Relaxed crystal structures

BaAg2O2 (I41/amd), relaxed in r2SCANh:
{"group": "I4_1/amd", "origin": 2, "cell": {"a": 5.849, "c": 10.803}, "sites": [["Ag", "8c", 0, 0, 0], ["Ba", "4b", 0, 0.25, 0.375], ["O", "8e", 0, 0.25, 0.1362]]}
